Relaxed structures: amorphous Ta0.7La0.3O1.34N0.57 on 4H-SiC

The learned potential PET-MAD made the insulator by melting and quenching. DFT then relaxed each cell, the stacks only partly.

A periodic stack with two interfaces, and hydrogen caps where the channel is cut (C120H24La9N20O48Si120Ta21), relaxed in r2SCAN:
362
Lattice="9.2284 5.328 0 -9.2284 5.328 0 0 0 43.9017" pbc="T T T"
Si -1.566 2.69 0.018
Si 1.552 2.672 0.045
Si 6.174 5.322 -0.003
Si -4.612 7.96 0.031
Si 0.013 0.026 0.051
Si -6.157 5.305 0.092
Si -3.112 5.309 0.075
C 3.032 7.074 0.502
C -0.012 1.804 0.631
C -4.628 4.389 0.644
C 1.54 4.437 0.644
C 4.636 4.423 0.604
C -1.537 4.461 0.62
C -3.084 7.09 0.641
C -0.013 7.105 0.561
C 6.139 7.089 0.645
C -1.532 9.731 0.553
C -6.149 7.091 0.659
C 1.528 9.759 0.671
Si -0.002 1.785 2.519
Si -4.615 4.424 2.528
Si -1.534 4.445 2.511
Si 1.538 4.443 2.515
Si 4.619 4.438 2.508
Si -6.151 7.103 2.534
Si -3.072 7.106 2.52
Si -0.003 7.106 2.479
Si 3.062 7.096 2.47
Si 6.149 7.101 2.521
Si -1.538 9.754 2.487
Si 1.535 9.76 2.533
C -1.538 0.888 3.142
C 1.538 0.888 3.142
C -6.152 3.552 3.142
C -3.076 3.552 3.142
C 0 3.552 3.142
C 3.076 3.552 3.142
C 6.152 3.552 3.142
C -4.614 6.216 3.142
C -1.538 6.216 3.142
C 1.538 6.216 3.142
C 4.614 6.216 3.142
C 0 8.88 3.142
Si -1.538 0.888 5.036
Si 1.538 0.888 5.036
Si -6.152 3.552 5.036
Si -3.076 3.552 5.036
Si 0 3.552 5.036
Si 3.076 3.552 5.036
Si 6.152 3.552 5.036
Si -4.614 6.216 5.036
Si -1.538 6.216 5.036
Si 1.538 6.216 5.036
Si 4.614 6.216 5.036
Si 0 8.88 5.036
C -3.076 1.776 5.666
C 0 1.776 5.666
C 3.076 1.776 5.666
C -7.69 4.44 5.666
C -4.614 4.44 5.666
C -1.538 4.44 5.666
C 1.538 4.44 5.666
C 4.614 4.44 5.666
C 7.69 4.44 5.666
C -3.076 7.104 5.666
C 0 7.104 5.666
C 3.076 7.104 5.666
Si -3.076 1.776 7.554
Si 0 1.776 7.554
Si 3.076 1.776 7.554
Si -7.69 4.44 7.554
Si -4.614 4.44 7.554
Si -1.538 4.44 7.554
Si 1.538 4.44 7.554
Si 4.614 4.44 7.554
Si 7.69 4.44 7.554
Si -3.076 7.104 7.554
Si 0 7.104 7.554
Si 3.076 7.104 7.554
C 0 0 8.178
C -4.614 2.664 8.178
C -1.538 2.664 8.178
C 1.538 2.664 8.178
C 4.614 2.664 8.178
C -6.152 5.328 8.178
C -3.076 5.328 8.178
C 0 5.328 8.178
C 3.076 5.328 8.178
C 6.152 5.328 8.178
C -1.538 7.992 8.178
C 1.538 7.992 8.178
Si 0 0 10.071
Si -4.614 2.664 10.071
Si -1.538 2.664 10.071
Si 1.538 2.664 10.071
Si 4.614 2.664 10.071
Si -6.152 5.328 10.071
Si -3.076 5.328 10.071
Si 0 5.328 10.071
Si 3.076 5.328 10.071
Si 6.152 5.328 10.071
Si -1.538 7.992 10.071
Si 1.538 7.992 10.071
C -3.076 1.776 10.702
C 0 1.776 10.702
C 3.076 1.776 10.702
C -7.69 4.44 10.702
C -4.614 4.44 10.702
C -1.538 4.44 10.702
C 1.538 4.44 10.702
C 4.614 4.44 10.702
C 7.69 4.44 10.702
C -3.076 7.104 10.702
C 0 7.104 10.702
C 3.076 7.104 10.702
H -3.076 1.776 11.772
H 0 1.776 11.772
H 3.076 1.776 11.772
H -7.69 4.44 11.772
H -4.614 4.44 11.772
H -1.538 4.44 11.772
H 1.538 4.44 11.772
H 4.614 4.44 11.772
H 7.69 4.44 11.772
H -3.076 7.104 11.772
H 0 7.104 11.772
H 3.076 7.104 11.772
H -3.076 1.776 15.632
H 0 1.776 15.632
H 3.076 1.776 15.632
H -7.69 4.44 15.632
H -4.614 4.44 15.632
H -1.538 4.44 15.632
H 1.538 4.44 15.632
H 4.614 4.44 15.632
H 7.69 4.44 15.632
H -3.076 7.104 15.632
H 0 7.104 15.632
H 3.076 7.104 15.632
C -3.076 1.776 16.702
C 0 1.776 16.702
C 3.076 1.776 16.702
C -7.69 4.44 16.702
C -4.614 4.44 16.702
C -1.538 4.44 16.702
C 1.538 4.44 16.702
C 4.614 4.44 16.702
C 7.69 4.44 16.702
C -3.076 7.104 16.702
C 0 7.104 16.702
C 3.076 7.104 16.702
Si 0 0 17.333
Si -4.614 2.664 17.333
Si -1.538 2.664 17.333
Si 1.538 2.664 17.333
Si 4.614 2.664 17.333
Si -6.152 5.328 17.333
Si -3.076 5.328 17.333
Si 0 5.328 17.333
Si 3.076 5.328 17.333
Si 6.152 5.328 17.333
Si -1.538 7.992 17.333
Si 1.538 7.992 17.333
C 0 0 19.227
C -4.614 2.664 19.227
C -1.538 2.664 19.227
C 1.538 2.664 19.227
C 4.614 2.664 19.227
C -6.152 5.328 19.227
C -3.076 5.328 19.227
C 0 5.328 19.227
C 3.076 5.328 19.227
C 6.152 5.328 19.227
C -1.538 7.992 19.227
C 1.538 7.992 19.227
Si -3.076 1.776 19.85
Si 0 1.776 19.85
Si 3.076 1.776 19.85
Si -7.69 4.44 19.85
Si -4.614 4.44 19.85
Si -1.538 4.44 19.85
Si 1.538 4.44 19.85
Si 4.614 4.44 19.85
Si 7.69 4.44 19.85
Si -3.076 7.104 19.85
Si 0 7.104 19.85
Si 3.076 7.104 19.85
C -3.076 1.776 21.738
C 0 1.776 21.738
C 3.076 1.776 21.738
C -7.69 4.44 21.738
C -4.614 4.44 21.738
C -1.538 4.44 21.738
C 1.538 4.44 21.738
C 4.614 4.44 21.738
C 7.69 4.44 21.738
C -3.076 7.104 21.738
C 0 7.104 21.738
C 3.076 7.104 21.738
Si -1.538 0.888 22.369
Si 1.538 0.888 22.369
Si -6.152 3.552 22.369
Si -3.076 3.552 22.369
Si 0 3.552 22.369
Si 3.076 3.552 22.369
Si 6.152 3.552 22.369
Si -4.614 6.216 22.369
Si -1.538 6.216 22.369
Si 1.538 6.216 22.369
Si 4.614 6.216 22.369
Si 0 8.88 22.369
C -1.538 0.888 24.262
C 1.538 0.888 24.262
C -6.152 3.552 24.262
C -3.076 3.552 24.262
C 0 3.552 24.262
C 3.076 3.552 24.262
C 6.152 3.552 24.262
C -4.614 6.216 24.262
C -1.538 6.216 24.262
C 1.538 6.216 24.262
C 4.614 6.216 24.262
C 0 8.88 24.262
Si -3.074 1.777 24.924
Si -0.003 1.778 24.882
Si 3.083 1.782 24.878
Si -4.609 4.44 24.89
Si -1.543 4.441 24.915
Si 1.527 4.436 24.884
Si 4.62 4.439 24.898
Si 7.687 4.444 24.9
Si -3.077 7.106 24.907
Si 0 7.102 24.887
Si 3.085 7.109 24.909
Si 1.544 9.762 24.873
C -3.057 1.788 26.835
C 0.002 1.781 26.754
C 3.095 1.795 26.758
C -7.667 4.432 26.752
C 1.51 4.431 26.765
C 4.627 4.449 26.772
C -4.604 4.464 26.78
C -1.556 4.451 26.82
C 7.694 4.459 26.804
C -3.073 7.123 26.818
C 0.001 7.108 26.775
C 3.103 7.116 26.822
Si 1.539 2.649 27.343
Si -6.14 5.355 27.325
Si 0.027 0.015 27.351
Si -0.017 5.328 27.43
Si 3.065 5.299 27.359
Si -1.533 8.013 27.382
Si 1.544 7.979 27.399
Si -4.567 2.707 27.473
Si -1.508 2.67 27.475
Si 4.62 2.7 27.463
Si 6.145 5.342 27.472
Si -3.087 5.354 27.451
O 1.592 2.535 29.002
O 2.967 5.207 28.954
O -8.98 5.313 28.967
O -6.174 5.412 29.023
O -1.325 2.714 29.083
O 6.113 5.281 29.101
O -3.239 5.382 29.11
O -1.479 8.001 29.061
N 4.535 2.717 29.188
N -4.47 2.93 29.201
N -0.076 5.442 29.172
N 1.45 7.994 29.169
Ta -7.657 4.447 30.106
Ta -0.117 7.035 30.109
Ta 3.1 2.085 30.234
Ta -4.207 4.341 30.421
La 3.462 6.612 30.464
La 0.03 3.416 30.67
La 6.147 3.817 30.762
O 0.026 9.206 31.226
N -6.054 3.907 31.287
O 2.551 3.378 31.384
N -7.71 6.082 31.385
O -4.971 6.232 31.428
O 1.181 6.446 31.65
O -1.312 6.873 31.679
O -2.956 3.809 31.822
O 4.723 5.297 31.899
Ta -0.115 0.13 32.456
O -0.959 1.864 32.453
Ta -6.271 5.347 32.775
O 7.522 4.405 33.139
Ta -0.066 6.407 33.158
N -0.249 4.543 33.483
Ta -2.205 3.091 33.612
N -8.094 5.21 33.815
O -5.674 3.82 33.86
La 3.925 5.912 33.851
O 5.913 7.062 33.927
O -5.48 6.569 34.135
O 1.226 6.977 34.434
O -1.554 7.139 34.384
O 5.141 3.815 34.633
O -3.202 4.351 34.816
Ta -2.204 8.86 34.849
O -1.027 2.677 35.126
N 2.473 4.439 35.098
Ta 0.582 3.832 35.205
Ta 3.421 2.761 35.373
N 1.565 2.07 35.614
Ta -5.084 3.923 35.672
O -0.868 9.908 35.677
Ta -8.411 5.552 35.85
N -6.948 4.363 36.321
N 4.218 7.461 36.328
La -2.288 5.775 36.52
O 0.028 5.056 36.561
O -2.54 8.028 36.613
La 1.558 7.026 36.759
O -4.351 4.978 37.116
N 4.066 2.62 37.183
N 0.303 0.755 37.672
N 6.122 5.169 37.822
Ta 4.766 6.567 37.989
O 3.056 5.955 38.205
La -6.249 5.915 38.26
Ta 5.392 3.396 38.411
Ta 8.045 5.58 38.694
N -2.254 7.988 39.333
O 0.578 6.965 39.412
N -1.731 1.77 39.651
O 4.839 7.419 39.657
O -6.703 4.042 39.784
O 4.469 4.263 39.863
O -2.246 5.4 39.94
O -4.738 7.109 39.869
O 1.889 4.168 39.992
N -0.184 9.86 40.008
O 2.006 1.405 40.288
Ta -0.668 8.069 40.344
La -0.384 3.911 40.513
La 2.629 6.703 40.647
Ta 3.09 3.142 40.943
Ta -3.145 6.649 40.98
Ta -7.61 5.036 41.097
Ta -2.954 1.742 41.244
N -1.714 7.693 42.03
O 1.372 8.251 42.13
N -1.731 2.754 42.208
O 3.169 4.985 42.206
O 0.117 5.31 42.223
O 6.24 5.46 42.224
O 4.633 7.779 42.209
O 1.721 2.762 42.32
O -4.629 7.883 42.27
O 0.189 0.14 42.352
O -6.207 5.244 42.361
O -3.313 5.376 42.35
Si 3.082 5.241 43.849
Si 0.021 5.324 43.844
Si -1.569 7.923 43.78
Si 1.478 8.036 43.814
Si 4.6 7.947 43.871

A periodic stack with two interfaces, and hydrogen caps where the channel is cut (C120H24La9N20O48Si120Ta21), relaxed in r2SCAN:
362
Lattice="9.2284 5.328 0 -9.2284 5.328 0 0 0 43.5084" pbc="T T T"
Si 0.023 0.021 0.032
Si 4.596 2.67 0.018
Si -6.143 5.315 0.009
Si 6.152 5.345 0.029
Si 1.547 7.997 0.023
Si 4.606 7.971 0.033
Si 1.525 2.688 0.078
Si 3.056 5.335 0.081
C -3.074 1.789 0.637
C -0.018 1.796 0.632
C 3.058 1.772 0.625
C -4.601 4.434 0.602
C -7.686 4.451 0.635
C -1.552 4.451 0.57
C 4.612 4.453 0.639
C 7.7 4.461 0.605
C -3.07 7.1 0.562
C -0.018 7.12 0.596
C 1.511 4.457 0.661
C 3.077 7.109 0.658
Si -3.072 1.779 2.52
Si -0.008 1.78 2.522
Si -7.69 4.442 2.52
Si -4.607 4.439 2.505
Si -1.543 4.442 2.491
Si 1.529 4.444 2.536
Si 4.616 4.443 2.522
Si -6.157 7.1 2.518
Si -3.069 7.097 2.48
Si -0.008 7.105 2.496
Si 3.078 7.105 2.532
Si -1.535 9.768 2.506
C -1.538 0.888 3.142
C 1.538 0.888 3.142
C -6.152 3.552 3.142
C -3.076 3.552 3.142
C 0 3.552 3.142
C 3.076 3.552 3.142
C 6.152 3.552 3.142
C -4.614 6.216 3.142
C -1.538 6.216 3.142
C 1.538 6.216 3.142
C 4.614 6.216 3.142
C 0 8.88 3.142
Si -1.538 0.888 5.036
Si 1.538 0.888 5.036
Si -6.152 3.552 5.036
Si -3.076 3.552 5.036
Si 0 3.552 5.036
Si 3.076 3.552 5.036
Si 6.152 3.552 5.036
Si -4.614 6.216 5.036
Si -1.538 6.216 5.036
Si 1.538 6.216 5.036
Si 4.614 6.216 5.036
Si 0 8.88 5.036
C -3.076 1.776 5.666
C 0 1.776 5.666
C 3.076 1.776 5.666
C -7.69 4.44 5.666
C -4.614 4.44 5.666
C -1.538 4.44 5.666
C 1.538 4.44 5.666
C 4.614 4.44 5.666
C 7.69 4.44 5.666
C -3.076 7.104 5.666
C 0 7.104 5.666
C 3.076 7.104 5.666
Si -3.076 1.776 7.554
Si 0 1.776 7.554
Si 3.076 1.776 7.554
Si -7.69 4.44 7.554
Si -4.614 4.44 7.554
Si -1.538 4.44 7.554
Si 1.538 4.44 7.554
Si 4.614 4.44 7.554
Si 7.69 4.44 7.554
Si -3.076 7.104 7.554
Si 0 7.104 7.554
Si 3.076 7.104 7.554
C 0 0 8.178
C -4.614 2.664 8.178
C -1.538 2.664 8.178
C 1.538 2.664 8.178
C 4.614 2.664 8.178
C -6.152 5.328 8.178
C -3.076 5.328 8.178
C 0 5.328 8.178
C 3.076 5.328 8.178
C 6.152 5.328 8.178
C -1.538 7.992 8.178
C 1.538 7.992 8.178
Si 0 0 10.071
Si -4.614 2.664 10.071
Si -1.538 2.664 10.071
Si 1.538 2.664 10.071
Si 4.614 2.664 10.071
Si -6.152 5.328 10.071
Si -3.076 5.328 10.071
Si 0 5.328 10.071
Si 3.076 5.328 10.071
Si 6.152 5.328 10.071
Si -1.538 7.992 10.071
Si 1.538 7.992 10.071
C -3.076 1.776 10.702
C 0 1.776 10.702
C 3.076 1.776 10.702
C -7.69 4.44 10.702
C -4.614 4.44 10.702
C -1.538 4.44 10.702
C 1.538 4.44 10.702
C 4.614 4.44 10.702
C 7.69 4.44 10.702
C -3.076 7.104 10.702
C 0 7.104 10.702
C 3.076 7.104 10.702
H -3.076 1.776 11.772
H 0 1.776 11.772
H 3.076 1.776 11.772
H -7.69 4.44 11.772
H -4.614 4.44 11.772
H -1.538 4.44 11.772
H 1.538 4.44 11.772
H 4.614 4.44 11.772
H 7.69 4.44 11.772
H -3.076 7.104 11.772
H 0 7.104 11.772
H 3.076 7.104 11.772
H -3.076 1.776 15.632
H 0 1.776 15.632
H 3.076 1.776 15.632
H -7.69 4.44 15.632
H -4.614 4.44 15.632
H -1.538 4.44 15.632
H 1.538 4.44 15.632
H 4.614 4.44 15.632
H 7.69 4.44 15.632
H -3.076 7.104 15.632
H 0 7.104 15.632
H 3.076 7.104 15.632
C -3.076 1.776 16.702
C 0 1.776 16.702
C 3.076 1.776 16.702
C -7.69 4.44 16.702
C -4.614 4.44 16.702
C -1.538 4.44 16.702
C 1.538 4.44 16.702
C 4.614 4.44 16.702
C 7.69 4.44 16.702
C -3.076 7.104 16.702
C 0 7.104 16.702
C 3.076 7.104 16.702
Si 0 0 17.333
Si -4.614 2.664 17.333
Si -1.538 2.664 17.333
Si 1.538 2.664 17.333
Si 4.614 2.664 17.333
Si -6.152 5.328 17.333
Si -3.076 5.328 17.333
Si 0 5.328 17.333
Si 3.076 5.328 17.333
Si 6.152 5.328 17.333
Si -1.538 7.992 17.333
Si 1.538 7.992 17.333
C 0 0 19.227
C -4.614 2.664 19.227
C -1.538 2.664 19.227
C 1.538 2.664 19.227
C 4.614 2.664 19.227
C -6.152 5.328 19.227
C -3.076 5.328 19.227
C 0 5.328 19.227
C 3.076 5.328 19.227
C 6.152 5.328 19.227
C -1.538 7.992 19.227
C 1.538 7.992 19.227
Si -3.076 1.776 19.85
Si 0 1.776 19.85
Si 3.076 1.776 19.85
Si -7.69 4.44 19.85
Si -4.614 4.44 19.85
Si -1.538 4.44 19.85
Si 1.538 4.44 19.85
Si 4.614 4.44 19.85
Si 7.69 4.44 19.85
Si -3.076 7.104 19.85
Si 0 7.104 19.85
Si 3.076 7.104 19.85
C -3.076 1.776 21.738
C 0 1.776 21.738
C 3.076 1.776 21.738
C -7.69 4.44 21.738
C -4.614 4.44 21.738
C -1.538 4.44 21.738
C 1.538 4.44 21.738
C 4.614 4.44 21.738
C 7.69 4.44 21.738
C -3.076 7.104 21.738
C 0 7.104 21.738
C 3.076 7.104 21.738
Si -1.538 0.888 22.369
Si 1.538 0.888 22.369
Si -6.152 3.552 22.369
Si -3.076 3.552 22.369
Si 0 3.552 22.369
Si 3.076 3.552 22.369
Si 6.152 3.552 22.369
Si -4.614 6.216 22.369
Si -1.538 6.216 22.369
Si 1.538 6.216 22.369
Si 4.614 6.216 22.369
Si 0 8.88 22.369
C -1.538 0.888 24.262
C 1.538 0.888 24.262
C -6.152 3.552 24.262
C -3.076 3.552 24.262
C 0 3.552 24.262
C 3.076 3.552 24.262
C 6.152 3.552 24.262
C -4.614 6.216 24.262
C -1.538 6.216 24.262
C 1.538 6.216 24.262
C 4.614 6.216 24.262
C 0 8.88 24.262
Si -3.072 1.777 24.884
Si -0.016 1.78 24.916
Si 3.079 1.779 24.875
Si -4.608 4.44 24.874
Si -1.528 4.431 24.922
Si 1.539 4.439 24.907
Si 4.618 4.431 24.892
Si -3.069 7.101 24.893
Si -0.002 7.098 24.903
Si 3.063 7.093 24.892
Si -1.533 9.768 24.893
Si 1.54 9.763 24.884
C -4.593 4.429 26.744
C -6.148 7.104 26.739
C -0.039 1.782 26.845
C -1.502 4.416 26.832
C 1.551 4.43 26.804
C 4.643 4.406 26.775
C -3.052 7.089 26.783
C -0.006 7.09 26.797
C 3.041 7.066 26.792
C 6.138 7.101 26.756
C -1.517 9.772 26.784
C 1.553 9.755 26.767
Si -6.124 5.322 27.344
Si 4.58 7.971 27.294
Si 1.541 2.656 27.37
Si -9.203 5.325 27.395
Si -3.035 5.301 27.408
Si 3.117 5.263 27.435
Si 6.163 5.333 27.393
Si -4.598 7.952 27.382
Si -1.53 7.999 27.397
Si 1.515 7.987 27.405
Si -1.618 2.661 27.524
Si 0.034 5.32 27.497
O 4.478 7.921 28.924
O 1.558 2.523 29.01
O 6.186 5.389 29.003
N -6.075 5.465 29.049
O -4.53 7.806 29.041
O 3.233 5.138 29.06
O -9.016 5.29 29.056
N -3.038 5.317 29.116
O 0.143 5.379 29.129
O 1.366 8.021 29.081
O -1.445 8.12 29.068
O -1.952 2.69 29.189
Ta 1.714 0.99 30.123
Ta -4.454 5.969 30.14
Ta -0.091 8.763 30.302
Ta -3.586 2.591 30.394
La 5.357 4.114 30.601
La 2.232 6.288 30.698
La -1.168 5.285 31.04
N -4.566 4.123 31.171
O -7.728 4.466 31.189
O 4.767 6.478 31.152
O 7.813 4.699 31.259
O -3.263 6.927 31.437
N 0.475 1.804 31.527
N -6.118 6.749 31.484
N 0.038 7.385 31.525
O 1.108 4.446 31.859
Ta -0.96 0.924 32.296
N -2.251 2.477 32.295
Ta -6.171 4.285 32.399
Ta 1.981 2.897 32.538
N 3.689 3.986 32.81
O 2.533 7.925 32.825
O -1.441 5.88 33.569
O -4.41 4.388 33.701
La -3.563 6.647 33.697
Ta -3.306 2.901 33.888
O -6.689 5.362 33.87
N 8.826 5.4 33.918
O 4.798 6.755 34.049
La 0.09 7.536 34.14
Ta 3.629 5.264 34.244
N 1.356 2.473 34.322
O -2.345 8.393 34.758
O 1.889 5.648 34.854
Ta -8.158 5.944 34.968
N -2.346 3.233 35.48
N 4.527 4.57 35.741
O 1.318 9.233 35.832
La 0.174 3.962 35.878
Ta -3.311 8.686 36.37
O -0.12 1.176 36.523
O -3.288 6.698 36.538
O -0.247 6.369 36.565
N -6.546 6.041 36.869
N -5.134 3.193 36.996
Ta -3.225 3.053 37.234
O 1.973 3.52 37.312
Ta -6.787 4.225 37.336
O 6.518 6.623 37.471
Ta -1.765 6.186 37.61
N -2.006 9.24 37.636
La 3.423 5.418 37.819
O 4.565 3.166 37.925
N -1.757 4.344 37.911
Ta 8.22 5.524 37.882
Ta 2.9 2.055 38.261
O 0.531 9.791 38.36
O 1.333 1.529 39.372
O -6.415 3.806 39.353
N -4.997 6.298 39.425
O 1.612 6.104 39.453
N -1.623 6.449 39.542
N -3.407 3.475 39.631
O 4.985 5.843 39.569
O -1.399 0.949 39.672
O 2.928 3.713 39.734
O -0.004 3.71 39.869
Ta -1.751 4.588 40.201
La 0.346 8.112 40.216
La -3.575 8.517 40.203
Ta -5.06 4.697 40.331
Ta 1.654 4.696 40.657
Ta 5.928 7.013 40.658
Ta 0.089 1.77 40.771
N -1.588 2.644 41.675
O -3.094 5.183 41.714
O -0.028 5.317 41.813
O -1.529 8.188 41.786
O 0.155 0.203 41.871
O 4.528 2.694 41.932
O 1.371 2.789 41.915
O -6.035 5.227 41.889
O 6.137 5.45 41.892
O 4.673 7.869 41.874
O 1.614 8.014 41.931
O 2.87 5.315 41.96
Si -1.56 2.677 43.446
Si -3.084 5.322 43.41
Si -1.542 8.034 43.414
Si -0.021 5.353 43.489
